Relaxed point defects in Al6MgSiAs8 (P-421m)

Each is one defect in a periodic cell, named by the atoms that it adds and removes. Nearby atoms may have rearranged, and its site needn't be the most stable one. Unless it was free, the lattice is the bulk crystal's, which may come from another functional.

Mg in place of one As atom (Al48As63Mg9Si8, charge -2, atomic moments summing to 0.4 μB), loosely relaxed in r2SCAN:
128
Lattice="11.4433 0 0 0 11.4433 0 0 0 22.4739" pbc="T T T"
As 4.189 1.323 1.382
As 9.906 1.326 1.383
As 1.539 4.402 1.384
As 7.271 4.411 1.386
As 4.183 7.045 1.384
As 9.904 7.051 1.382
As 1.548 10.132 1.385
As 7.265 10.127 1.38
Mg 0.005 2.866 2.743
Mg 5.73 2.868 2.741
Mg 0.004 8.592 2.741
Mg 5.726 8.588 2.741
Si 2.872 0.009 2.831
Si 8.588 0.006 2.828
Si 2.864 5.725 2.828
Si 8.592 5.734 2.832
As 1.519 1.392 4.202
As 7.237 1.385 4.206
As 4.242 4.372 4.202
As 9.974 4.379 4.203
As 1.511 7.105 4.201
As 7.234 7.108 4.205
As 4.246 10.096 4.206
As 9.966 10.099 4.208
Al 0.025 0.031 5.607
Al 5.739 0.022 5.616
Al 2.884 2.884 5.621
Al 8.612 2.885 5.606
Al 0.023 5.746 5.619
Al 5.74 5.742 5.613
Al 2.88 8.601 5.613
Al 8.604 8.6 5.617
As 4.35 1.489 7.029
As 10.073 1.491 7.023
As 1.436 4.298 7.029
As 7.16 4.285 7.006
As 4.343 7.204 7.018
As 10.072 7.211 7.029
As 1.424 10.022 7.007
As 7.152 10.013 7.018
Al 2.887 0.027 8.405
Al 8.614 0.032 8.399
Al 8.61 5.748 8.404
Al 2.894 5.753 8.436
Al 0.034 2.894 8.474
Al 5.766 2.897 8.47
Al 0.038 8.625 8.471
Al 5.75 8.609 8.468
As 7.211 1.449 9.837
As 4.369 4.355 9.819
As 1.495 7.228 9.819
As 7.216 7.184 9.83
As 4.325 10.076 9.829
As 10.033 10.072 9.836
As 1.531 1.493 9.902
As 10.076 4.391 9.9
Al 0.047 0.003 11.278
Al 5.77 0.025 11.253
Al 8.589 2.904 11.278
Al 5.735 5.82 11.268
Al 2.961 8.593 11.267
Al 8.608 8.631 11.252
Al 3.04 3.115 11.497
Al 0.257 5.903 11.5
Mg 0.349 3.213 11.645
As 7.152 10.012 12.648
As 4.373 1.415 12.67
As 10.075 1.488 12.734
As 7.129 4.298 12.666
As 4.224 7.082 12.681
As 9.996 7.234 12.67
As 1.439 9.986 12.667
Al 1.946 4.81 13.316
Al 2.871 0.004 14.025
Al 8.587 5.73 14.026
Al 5.669 8.529 14.019
Al 5.688 2.885 14.15
Al 8.573 11.433 14.054
Al 0.025 8.546 14.15
Al 0.181 3.042 14.348
As 4.064 4.354 15.288
As 1.494 6.923 15.289
As 7.139 7.105 15.45
As 4.244 10 15.45
As 7.171 1.389 15.487
As 9.972 10.031 15.486
As 1.474 1.316 15.559
As 9.901 4.336 15.56
Al 5.6 5.65 16.746
Al 2.79 8.46 16.748
Al 2.905 2.858 16.837
Al 11.441 5.767 16.84
Al 8.537 2.846 16.912
Al 8.549 8.553 16.855
Al 5.693 11.41 16.855
Al 11.427 11.398 16.913
As 1.355 4.215 18.24
As 7.006 4.222 18.25
As 4.326 7.186 18.225
As 1.361 9.868 18.249
As 4.347 1.472 18.283
As 10.067 1.486 18.292
As 10.055 7.211 18.283
As 7.072 9.932 18.269
Si 5.697 2.849 19.638
Si 0.003 2.865 19.624
Si 5.691 8.553 19.599
Si 11.43 8.561 19.639
Mg 2.843 5.706 19.694
Mg 8.542 5.695 19.682
Mg 2.831 11.405 19.683
Mg 8.566 11.429 19.725
As 1.321 1.534 21.069
As 7.035 1.545 21.086
As 4.386 4.176 21.088
As 10.113 4.184 21.067
As 1.313 7.249 21.089
As 7.027 7.257 21.068
As 4.394 9.891 21.067
As 10.125 9.898 21.087
Al 0.001 0.003 22.461
Al 2.854 2.855 22.463
Al 8.584 2.864 22.46
Al 5.717 5.719 22.459
Al 11.435 5.716 22.462
Al 2.857 8.58 22.458
Al 8.574 8.578 22.453
Al 5.716 11.436 22.454

Mg in place of one Si atom (Al48As64Mg9Si7, charge -2), relaxed in r2SCAN:
128
Lattice="11.4433 0 0 0 11.4433 0 0 0 22.4739" pbc="T T T"
Al 2.876 2.793 0.035
Al 8.566 2.928 0.035
Al 11.375 5.737 0.034
Al 0.067 11.427 0.033
As 9.884 1.301 1.383
As 1.557 4.419 1.384
As 4.185 7.047 1.39
As 7.257 10.118 1.39
As 4.228 1.306 1.455
As 7.214 4.415 1.456
As 9.889 7.09 1.455
As 1.552 10.075 1.456
Mg -0.001 2.86 2.688
Mg 5.721 8.582 2.738
Si 8.581 -0.001 2.826
Mg 5.721 2.86 2.807
Si 2.86 5.722 2.826
Si 8.564 5.739 2.847
Mg -0.001 8.582 2.808
Si 2.877 11.425 2.846
As 1.49 1.368 4.193
As 7.226 1.354 4.227
As 4.215 4.367 4.227
As 9.951 4.352 4.193
As 1.506 7.076 4.227
As 7.204 7.099 4.232
As 4.237 10.066 4.231
As 9.936 10.088 4.227
Al 11.442 0.01 5.598
Al 2.848 2.861 5.595
Al 8.593 2.859 5.596
Al 0 5.711 5.597
Al 5.715 5.724 5.613
Al 2.863 8.576 5.614
Al 8.579 8.588 5.613
Al 5.726 11.44 5.613
As 4.315 1.464 7.01
As 10.045 1.463 7.017
As 1.398 4.258 7.017
As 7.126 4.257 7.01
As 4.319 7.179 7.028
As 10.045 7.178 7.011
As 1.397 9.987 7.01
As 7.124 9.985 7.028
Al 2.857 0.003 8.377
Al 8.585 0.003 8.385
Al 2.857 5.718 8.385
Al 8.585 5.718 8.377
Al 0 2.861 8.45
Al 5.721 2.86 8.454
Al -0.001 8.582 8.454
Al 5.721 8.582 8.456
As 1.439 1.421 9.816
As 7.167 1.416 9.826
As 4.275 4.305 9.826
As 10.003 4.301 9.816
As 1.444 7.136 9.826
As 7.166 7.136 9.814
As 4.275 10.028 9.815
As 9.998 10.028 9.827
Al 11.442 0.011 11.232
Al 2.849 2.862 11.232
Al 8.593 2.86 11.231
Al 0 5.711 11.232
Al 5.726 5.725 11.23
Al 2.864 8.588 11.229
Al 8.578 8.576 11.229
Al 5.716 11.44 11.229
As 4.288 1.438 12.616
As 10.025 1.444 12.646
As 1.417 4.278 12.645
As 7.154 4.284 12.615
As 4.312 7.174 12.628
As 10.019 7.15 12.616
As 1.423 10.015 12.615
As 7.13 9.991 12.627
Al 2.855 0.005 14.024
Al 5.722 2.861 14.03
Al 2.871 5.732 14.014
Al 8.587 5.716 14.024
Al -0.001 8.583 14.03
Al 8.571 11.433 14.013
Al 0 2.861 14.112
Al 5.722 8.583 14.099
As 7.131 1.398 15.399
As 4.311 4.323 15.398
As 1.462 7.173 15.397
As 9.98 9.993 15.399
As 1.465 1.396 15.462
As 9.978 4.326 15.462
As 7.182 7.122 15.465
As 4.26 10.042 15.464
Al 8.561 2.799 16.831
Al 2.881 2.923 16.831
Al 0.062 5.743 16.83
Al 11.381 11.422 16.831
Al 5.716 0.012 16.879
Al 5.725 5.708 16.88
Al 2.846 8.587 16.881
Al 8.595 8.578 16.88
As 9.97 1.388 18.126
As 1.472 4.334 18.126
As 4.339 1.512 18.264
As 7.102 4.21 18.264
As 4.355 7.216 18.283
As 10.094 7.201 18.264
As 7.088 9.949 18.283
As 1.347 9.963 18.265
Mg -0.001 2.862 19.569
Si 5.721 2.86 19.648
Si -0.001 8.582 19.649
Si 5.721 8.583 19.643
Mg 8.6 0.018 19.718
Mg 2.843 5.704 19.718
Mg 2.824 0.035 19.768
Mg 8.618 5.686 19.768
As 7.05 1.557 21.105
As 4.391 4.164 21.105
As 1.304 7.252 21.105
As 7.046 7.256 21.077
As 4.396 9.907 21.078
As 10.138 9.912 21.105
As 1.368 1.493 21.213
As 10.074 4.228 21.214
Al 5.723 0.006 22.468
Al 5.719 5.715 22.468
Al 2.854 8.581 22.468
Al 8.587 8.583 22.467

Mg in place of one Si atom (Al48As64Mg9Si7, charge -1, atomic moments summing to 0.5 μB), relaxed in r2SCAN:
128
Lattice="11.4433 0 0 0 11.4433 0 0 0 22.4739" pbc="T T T"
Al 5.725 0.003 0.003
Al 5.717 5.719 0.003
Al 2.857 8.578 0.003
Al 8.584 8.586 0.003
Al 2.885 2.813 0.059
Al 8.557 2.908 0.059
Al 11.395 5.746 0.058
Al 0.047 11.418 0.058
As 9.882 1.299 1.402
As 1.561 4.422 1.401
As 4.186 7.047 1.395
As 7.256 10.117 1.395
As 4.227 1.304 1.454
As 7.215 4.417 1.454
As 9.887 7.089 1.454
As 1.555 10.076 1.454
Mg -0.001 2.861 2.705
Mg 5.721 8.582 2.747
Mg 5.721 2.861 2.809
Si 2.866 5.728 2.841
Mg -0.001 8.582 2.809
Si 8.576 11.437 2.841
Si 8.566 5.738 2.853
Si 2.876 11.426 2.853
As 1.492 1.367 4.195
As 7.223 1.355 4.229
As 4.219 4.366 4.229
As 9.949 4.354 4.195
As 1.505 7.08 4.229
As 7.206 7.098 4.231
As 4.237 10.067 4.232
As 9.937 10.084 4.229
Al -0.001 0.009 5.602
Al 2.85 2.86 5.6
Al 8.592 2.86 5.6
Al -0.001 5.712 5.602
Al 5.717 5.724 5.617
Al 2.863 8.578 5.617
Al 8.579 8.586 5.617
Al 5.725 11.44 5.617
As 4.315 1.463 7.011
As 10.044 1.462 7.015
As 1.398 4.259 7.015
As 7.126 4.258 7.011
As 4.319 7.18 7.027
As 10.044 7.177 7.012
As 1.398 9.987 7.012
As 7.123 9.984 7.027
Al 2.857 0.003 8.378
Al 8.585 0.003 8.382
Al -0.001 2.861 8.447
Al 2.857 5.718 8.382
Al 8.585 5.718 8.378
Al 5.721 2.86 8.452
Al -0.001 8.582 8.452
Al 5.721 8.582 8.455
As 1.438 1.421 9.816
As 7.167 1.416 9.823
As 4.275 4.305 9.823
As 10.005 4.3 9.816
As 1.444 7.136 9.823
As 7.166 7.135 9.814
As 4.276 10.029 9.814
As 9.998 10.029 9.823
Al 11.441 0.009 11.225
Al 2.85 2.863 11.224
Al 8.592 2.859 11.224
Al 0.001 5.712 11.226
Al 5.723 5.725 11.223
Al 2.865 8.585 11.222
Al 8.577 8.579 11.221
Al 5.719 11.439 11.223
As 4.291 1.438 12.61
As 10.024 1.441 12.642
As 1.418 4.28 12.643
As 7.151 4.283 12.61
As 4.312 7.174 12.627
As 10.019 7.153 12.61
As 1.423 10.012 12.61
As 7.13 9.99 12.628
Al 2.861 -0.001 14.006
Al 5.721 2.861 14.019
Al 2.872 5.732 14.006
Al 8.581 5.722 14.006
Al -0.001 8.582 14.019
Al 8.571 11.432 14.006
Al -0.001 2.861 14.094
Al 5.721 8.582 14.094
As 1.467 1.392 15.445
As 7.126 1.393 15.397
As 4.316 4.328 15.397
As 9.975 4.33 15.444
As 1.468 7.178 15.396
As 9.975 9.987 15.396
As 7.182 7.122 15.462
As 4.26 10.043 15.462
Al 8.543 2.825 16.805
Al 2.899 2.897 16.805
Al 0.037 5.762 16.805
Al 11.405 11.403 16.805
Al 5.71 0.014 16.876
Al 5.732 5.707 16.876
Al 2.846 8.593 16.878
Al 8.597 8.571 16.878
As 9.976 1.394 18.08
As 1.466 4.327 18.08
As 4.338 1.511 18.271
As 7.104 4.211 18.271
As 4.354 7.215 18.274
As 10.092 7.199 18.271
As 7.088 9.95 18.273
As 1.35 9.965 18.271
Mg -0.001 2.861 19.58
Mg 8.611 0.028 19.736
Si 5.721 2.86 19.652
Mg 2.831 5.693 19.736
Si -0.001 8.582 19.651
Si 5.721 8.583 19.661
Mg 2.817 0.044 19.772
Mg 8.625 5.678 19.772
As 7.051 1.554 21.105
As 4.392 4.167 21.105
As 1.305 7.253 21.105
As 7.05 7.253 21.084
As 4.391 9.911 21.084
As 10.137 9.911 21.105
As 1.352 1.509 21.247
As 10.09 4.213 21.248

Al in place of one As atom (Al49As63Mg8Si8, charge -2), relaxed in r2SCAN:
128
Lattice="11.4433 0 0 0 11.4433 0 0 0 22.4739" pbc="T T T"
Al 2.797 2.803 0.035
Al 5.668 5.697 0.013
Al 11.383 5.66 0.032
Al 2.838 8.525 0.015
As 4.187 1.263 1.373
As 9.891 1.307 1.385
As 7.247 4.389 1.387
Al 1.618 4.483 1.362
As 9.843 7.049 1.371
As 4.243 7.1 1.44
As 1.529 10.105 1.387
As 7.26 10.122 1.37
Mg 0.023 2.881 2.644
Mg 5.664 2.868 2.721
Mg 0.007 8.523 2.721
Si 8.57 5.718 2.828
Mg 5.758 8.618 2.778
Si 2.858 11.429 2.828
Si 8.578 11.438 2.811
Si 2.891 5.751 2.887
As 1.486 1.372 4.189
As 7.209 1.377 4.184
As 9.957 4.346 4.188
As 7.224 7.084 4.233
As 4.223 10.084 4.233
As 9.962 10.07 4.184
As 4.279 4.391 4.263
As 1.533 7.141 4.264
Al 0.015 0.001 5.583
Al 5.725 0.019 5.597
Al 2.871 2.874 5.572
Al 8.584 2.877 5.582
Al 0.015 5.733 5.571
Al 5.756 5.719 5.65
Al 8.604 8.585 5.595
Al 2.86 8.617 5.652
As 4.322 1.474 7.018
As 10.042 1.461 6.997
As 1.406 4.267 7.003
As 4.335 7.194 7.039
As 10.057 7.181 7.018
As 7.133 9.991 7.008
As 7.156 4.262 7.052
As 1.401 10.016 7.052
Al 2.866 0.025 8.393
Al 8.59 0.008 8.371
Al 0.004 2.864 8.434
Al 2.864 5.725 8.375
Al 8.607 5.727 8.393
Al 5.728 2.868 8.458
Al 0.006 8.588 8.458
Al 5.735 8.596 8.461
As 1.444 1.433 9.837
As 7.172 1.417 9.831
As 4.28 4.31 9.832
As 10.015 4.304 9.836
As 1.449 7.141 9.832
As 7.178 7.143 9.834
As 4.283 10.039 9.833
As 9.999 10.033 9.831
Al 0.004 0.004 11.233
Al 5.728 0.004 11.237
Al 2.866 2.868 11.237
Al 8.588 2.864 11.234
Al 0.007 5.726 11.236
Al 5.727 5.727 11.234
Al 2.866 8.588 11.233
Al 8.587 8.588 11.237
As 4.306 1.444 12.644
As 10.033 1.449 12.643
As 1.428 4.288 12.637
As 7.141 4.278 12.645
As 4.308 7.17 12.642
As 10.027 7.167 12.644
As 1.418 10.001 12.646
As 7.14 10.001 12.642
Al 8.585 0.001 14.009
Al 2.865 5.724 14.017
Al 8.581 5.725 14.022
Al 2.865 11.442 14.023
Al 0.013 2.873 14.078
Al 5.719 2.861 14.092
Al 0.001 8.579 14.092
Al 5.725 8.585 14.089
As 1.466 1.417 15.446
As 7.181 1.394 15.446
As 10.002 4.327 15.445
As 9.978 10.042 15.448
As 4.255 4.318 15.456
As 1.459 7.115 15.455
As 7.172 7.122 15.462
As 4.262 10.031 15.462
Al 0.001 0.011 16.843
Al 8.595 2.861 16.84
Al 2.858 2.865 16.888
Al 0.006 5.719 16.887
Al 5.706 5.717 16.877
Al 2.858 8.565 16.878
Al 8.582 8.58 16.872
Al 5.72 11.442 16.871
As 10.063 1.481 18.24
As 7.112 4.225 18.216
As 1.367 9.971 18.218
As 4.375 1.503 18.263
As 1.355 4.215 18.294
As 4.31 7.168 18.3
As 10.087 7.235 18.262
As 7.064 9.925 18.265
Si 5.755 2.879 19.631
Si 0.019 8.614 19.63
Si 5.692 8.553 19.644
Si 11.416 2.833 19.651
Mg 8.576 5.728 19.698
Mg 2.868 11.436 19.7
Mg 8.571 11.432 19.719
Mg 2.814 5.673 19.864
As 1.296 1.479 21.042
As 10.061 4.156 21.04
As 7.028 1.506 21.076
As 4.398 4.096 21.105
As 7.011 7.227 21.072
As 1.236 7.257 21.105
As 4.366 9.87 21.074
As 10.091 9.889 21.075
Al 8.562 2.838 22.461
Al 8.543 8.564 22.461
Al 5.701 11.405 22.462
Al 11.422 11.422 22.461

Al in place of one As atom (Al49As63Mg8Si8, charge -1, atomic moments summing to 0.3 μB), relaxed in r2SCAN:
128
Lattice="11.4433 0 0 0 11.4433 0 0 0 22.4739" pbc="T T T"
Al 2.84 2.757 0.013
Al 5.674 5.69 0.011
Al 11.34 5.701 0.012
Al 2.829 8.534 0.012
Al 1.691 4.552 1.288
As 4.209 1.253 1.382
As 9.889 1.307 1.354
As 7.248 4.39 1.388
As 4.172 7.033 1.423
As 9.836 7.07 1.381
As 1.53 10.109 1.389
As 7.259 10.12 1.382
Mg 0.012 2.871 2.64
Mg 5.676 2.868 2.732
Mg 0.008 8.536 2.731
Mg 5.723 8.583 2.741
Si 8.585 0.002 2.818
Si 8.565 5.728 2.826
Si 2.869 11.424 2.827
Si 2.871 5.732 2.978
As 1.511 1.4 4.169
As 7.223 1.385 4.187
As 9.984 4.37 4.168
As 7.219 7.095 4.22
As 4.235 10.078 4.221
As 9.969 10.083 4.186
As 4.295 4.379 4.29
As 1.518 7.156 4.291
Al 0.019 0.026 5.576
Al 5.736 0.016 5.595
Al 2.885 2.871 5.603
Al 8.61 2.878 5.575
Al 0.011 5.745 5.604
Al 8.6 8.597 5.594
Al 5.768 5.734 5.661
Al 2.875 8.627 5.662
As 4.332 1.462 7.021
As 10.054 1.47 6.999
As 1.409 4.268 7.011
As 7.174 4.265 7.035
As 4.339 7.197 7.043
As 10.045 7.192 7.021
As 1.406 10.034 7.036
As 7.134 9.994 7.009
Al 2.871 0.024 8.402
Al 8.594 0.012 8.37
Al 0.008 2.868 8.448
Al 5.742 2.867 8.45
Al 2.868 5.728 8.382
Al 8.606 5.731 8.402
Al 0.007 8.602 8.45
Al 5.738 8.598 8.468
As 1.448 1.432 9.84
As 7.176 1.417 9.829
As 4.288 4.307 9.824
As 10.015 4.308 9.84
As 1.447 7.148 9.824
As 7.177 7.144 9.838
As 4.284 10.037 9.838
As 10 10.037 9.828
Al 0.005 0.004 11.237
Al 5.728 0.007 11.239
Al 2.87 2.87 11.238
Al 8.587 2.865 11.236
Al 0.009 5.73 11.238
Al 5.726 5.725 11.235
Al 2.865 8.586 11.235
Al 8.59 8.589 11.239
As 4.306 1.444 12.647
As 10.028 1.445 12.644
As 1.423 4.284 12.64
As 7.139 4.278 12.647
As 4.307 7.167 12.643
As 10.027 7.167 12.647
As 1.418 9.999 12.647
As 7.14 10 12.644
Al 8.583 -0.001 14.013
Al 2.862 5.722 14.015
Al 8.581 5.723 14.021
Al 2.862 11.442 14.021
Al 0.005 2.866 14.082
Al 5.719 2.86 14.093
Al 0 8.58 14.092
Al 5.722 8.583 14.089
As 1.459 1.406 15.454
As 7.179 1.392 15.454
As 4.251 4.315 15.457
As 9.989 4.319 15.454
As 1.456 7.111 15.457
As 7.17 7.117 15.462
As 4.257 10.03 15.463
As 9.976 10.039 15.454
Al 11.439 0.001 16.854
Al 2.854 2.859 16.88
Al 8.584 2.856 16.854
Al 5.704 5.713 16.87
Al 11.442 5.714 16.878
Al 2.853 8.564 16.871
Al 8.574 8.578 16.868
Al 5.719 11.434 16.868
As 7.086 4.217 18.238
As 1.357 9.946 18.239
As 4.357 1.486 18.261
As 10.067 1.484 18.25
As 1.353 4.213 18.285
As 4.319 7.179 18.286
As 10.069 7.217 18.26
As 7.066 9.926 18.272
Si 11.421 2.838 19.648
Si 5.729 2.856 19.626
Si 5.692 8.553 19.641
Si 11.439 8.59 19.625
Mg 8.554 5.725 19.704
Mg 2.864 11.415 19.704
Mg 8.573 11.434 19.717
Mg 2.828 5.688 19.806
As 1.298 1.476 21.04
As 10.058 4.159 21.039
As 7.021 1.509 21.072
As 4.394 4.111 21.092
As 7.003 7.233 21.084
As 1.251 7.255 21.091
As 4.372 9.863 21.085
As 10.092 9.882 21.071
Al 8.55 2.844 22.449
Al 11.427 11.411 22.45
Al 8.538 8.574 22.459
Al 5.713 11.398 22.46

Si in place of one Mg atom (Al48As64Mg7Si9, charge +2), relaxed in r2SCAN:
128
Lattice="11.4433 0 0 0 11.4433 0 0 0 22.4739" pbc="T T T"
As 4.188 1.33 1.373
As 7.257 4.393 1.374
As 4.114 6.973 1.397
As 9.909 7.048 1.372
As 1.53 10.114 1.373
As 7.324 10.185 1.396
As 10.002 1.422 1.463
As 1.447 4.305 1.455
Mg 5.724 2.859 2.738
Mg 5.718 8.581 2.7
Mg 11.44 8.582 2.738
Si 2.845 0.014 2.761
Si 0.005 2.864 2.772
Si 8.597 5.708 2.764
Si 8.611 0.029 2.897
Si 2.828 5.692 2.904
As 1.41 1.449 4.146
As 10.03 4.266 4.145
As 7.212 1.378 4.213
As 4.233 4.34 4.211
As 1.479 7.097 4.214
As 7.248 7.054 4.172
As 4.192 10.113 4.171
As 9.959 10.071 4.212
Al 11.393 0.002 5.633
Al 8.585 2.809 5.636
Al 2.855 2.912 5.632
Al 0.049 5.715 5.629
Al 5.732 5.726 5.602
Al 2.868 8.594 5.602
Al 8.578 8.568 5.602
Al 5.71 11.438 5.602
As 4.295 1.452 6.988
As 10.04 1.455 7.047
As 1.402 4.265 7.047
As 7.144 4.269 6.991
As 4.33 7.19 6.994
As 10.037 7.156 6.989
As 1.41 10.006 6.99
As 7.115 9.973 6.991
Al 2.859 0.002 8.403
Al 5.72 2.859 8.439
Al 2.88 5.739 8.4
Al 8.585 5.719 8.402
Al 0 8.583 8.439
Al 8.563 11.424 8.4
Al -0.001 2.86 8.496
Al 5.723 8.582 8.462
As 1.446 1.413 9.839
As 7.154 1.415 9.817
As 4.29 4.306 9.818
As 9.996 4.308 9.839
As 1.445 7.148 9.816
As 7.166 7.138 9.826
As 4.278 10.025 9.826
As 9.998 10.016 9.817
Al 5.718 0 11.241
Al 2.869 2.863 11.24
Al 8.575 2.857 11.241
Al 0.004 5.729 11.241
Al 5.725 5.721 11.242
Al 2.859 8.585 11.241
Al 8.583 8.58 11.241
Al 11.439 11.435 11.242
As 4.306 1.445 12.645
As 10.023 1.441 12.642
As 1.42 4.28 12.641
As 7.138 4.276 12.645
As 4.302 7.163 12.643
As 10.027 7.167 12.645
As 1.415 9.997 12.645
As 7.139 10.001 12.642
Al 2.861 -0.001 14.012
Al 8.582 -0.001 14.017
Al 2.86 5.721 14.018
Al 8.582 5.722 14.013
Al 0.001 2.861 14.087
Al 5.722 2.86 14.09
Al -0.001 8.582 14.09
Al 5.721 8.582 14.086
As 1.464 1.395 15.462
As 7.181 1.4 15.462
As 4.262 4.32 15.462
As 9.978 4.323 15.462
As 1.46 7.123 15.462
As 7.182 7.12 15.461
As 4.26 10.044 15.461
As 9.983 10.042 15.463
Al 2.867 2.855 16.861
Al 8.573 2.866 16.862
Al 5.719 5.723 16.862
Al 11.437 5.729 16.86
Al 2.862 8.581 16.862
Al 8.581 8.584 16.861
Al 0.005 11.435 16.862
Al 5.723 11.441 16.861
As 4.363 1.49 18.282
As 10.075 1.493 18.255
As 1.365 4.228 18.256
As 7.076 4.231 18.284
As 4.36 7.222 18.274
As 10.072 7.225 18.282
As 1.37 9.938 18.284
As 7.082 9.943 18.273
Si 5.719 2.859 19.647
Si 11.442 2.86 19.598
Si 5.721 8.583 19.64
Si 11.441 8.582 19.646
Mg 8.581 -0.001 19.698
Mg 2.86 5.722 19.699
Mg 8.558 5.745 19.72
Mg 2.883 11.42 19.721
As 1.317 1.538 21.044
As 10.121 4.181 21.045
As 7.061 1.537 21.098
As 4.38 4.185 21.099
As 1.321 7.241 21.098
As 7.028 7.276 21.116
As 4.413 9.888 21.117
As 10.121 9.924 21.098
Al 0.049 0.009 22.445
Al 2.852 2.808 22.439
Al 8.59 2.911 22.442
Al 11.391 5.713 22.442
Al 5.739 0.002 22.467
Al 5.703 5.72 22.467
Al 2.858 8.561 22.468
Al 8.584 8.602 22.466

Si in place of one Mg atom (Al48As64Mg7Si9, charge +1, atomic moments summing to 0.4 μB), relaxed in r2SCAN:
128
Lattice="11.4433 0 0 0 11.4433 0 0 0 22.4739" pbc="T T T"
Al 0.009 0.02 0.011
Al 2.838 2.851 0.012
Al 8.603 2.87 0.012
Al 11.433 5.7 0.012
As 4.182 1.328 1.373
As 7.258 4.392 1.372
As 9.911 7.044 1.373
As 4.21 7.071 1.39
As 1.532 10.121 1.373
As 7.233 10.094 1.391
As 9.918 1.336 1.514
As 1.523 4.384 1.516
Si -0.001 2.859 2.662
Mg 5.72 2.86 2.74
Mg 0 8.583 2.739
Si 2.83 0.031 2.773
Si 8.613 5.688 2.77
Mg 5.722 8.581 2.783
Si 2.912 5.774 2.862
Si 8.53 11.391 2.862
As 1.382 1.478 4.123
As 10.061 4.244 4.123
As 7.195 1.352 4.203
As 4.246 4.369 4.202
As 7.271 7.032 4.194
As 1.508 7.108 4.202
As 4.173 10.129 4.195
As 9.934 10.056 4.202
Al 5.7 0.004 5.607
Al 11.379 0.015 5.587
Al 8.598 2.797 5.587
Al 2.845 2.923 5.588
Al 0.064 5.705 5.589
Al 5.742 5.716 5.607
Al 2.855 8.603 5.607
Al 8.587 8.561 5.607
As 4.283 1.47 6.981
As 10.037 1.454 7.034
As 1.406 4.266 7.035
As 7.161 4.25 6.98
As 10.053 7.143 6.98
As 4.33 7.19 6.991
As 1.389 10.021 6.98
As 7.113 9.974 6.992
Al 2.851 0.008 8.383
Al 5.722 2.86 8.424
Al 2.878 5.739 8.388
Al 8.591 5.712 8.384
Al 0 8.581 8.424
Al 8.565 11.425 8.388
Al 0 2.86 8.475
Al 5.721 8.582 8.455
As 1.445 1.416 9.835
As 7.153 1.413 9.813
As 4.29 4.306 9.812
As 9.999 4.304 9.834
As 1.445 7.15 9.814
As 7.169 7.134 9.818
As 4.274 10.03 9.818
As 9.997 10.013 9.813
Al 5.716 0 11.235
Al 2.868 2.866 11.234
Al 8.575 2.855 11.233
Al 0.004 5.728 11.234
Al 5.727 5.72 11.234
Al 2.86 8.587 11.234
Al 8.583 8.576 11.234
Al 11.438 11.436 11.233
As 4.304 1.445 12.644
As 10.022 1.44 12.64
As 1.42 4.28 12.641
As 7.138 4.275 12.643
As 4.306 7.167 12.639
As 10.028 7.165 12.644
As 1.415 9.999 12.643
As 7.137 9.997 12.639
Al 2.858 0.001 14.015
Al 2.863 5.724 14.014
Al 8.584 5.719 14.015
Al 8.58 11.441 14.015
Al -0.001 2.86 14.087
Al 5.721 2.861 14.088
Al 0 8.582 14.088
Al 5.721 8.582 14.09
As 1.462 1.399 15.465
As 7.18 1.4 15.461
As 4.261 4.321 15.461
As 9.98 4.323 15.466
As 1.46 7.122 15.461
As 7.185 7.119 15.463
As 4.258 10.045 15.463
As 9.982 10.041 15.461
Al 5.72 0.003 16.869
Al 2.865 2.861 16.871
Al 8.577 2.86 16.87
Al -0.001 5.726 16.87
Al 5.722 5.718 16.868
Al 2.857 8.583 16.869
Al 8.585 8.582 16.869
Al -0.001 11.438 16.869
As 4.361 1.498 18.287
As 10.076 1.494 18.272
As 1.365 4.227 18.272
As 7.081 4.222 18.286
As 4.357 7.218 18.268
As 10.08 7.223 18.287
As 1.361 9.942 18.286
As 7.084 9.946 18.269
Si -0.001 2.861 19.632
Si 5.72 8.582 19.634
Mg 2.857 0.002 19.725
Si 5.721 2.86 19.668
Mg 2.863 5.725 19.719
Mg 8.584 5.719 19.724
Si -0.001 8.582 19.667
Mg 8.579 11.44 19.719
As 1.313 1.546 21.087
As 7.058 1.534 21.116
As 4.384 4.187 21.115
As 10.129 4.174 21.087
As 1.325 7.245 21.116
As 7.042 7.261 21.073
As 4.4 9.904 21.074
As 10.116 9.918 21.116
Al 5.723 5.739 22.467
Al 2.878 8.585 22.467
Al 8.563 8.579 22.467
Al 5.719 11.425 22.468
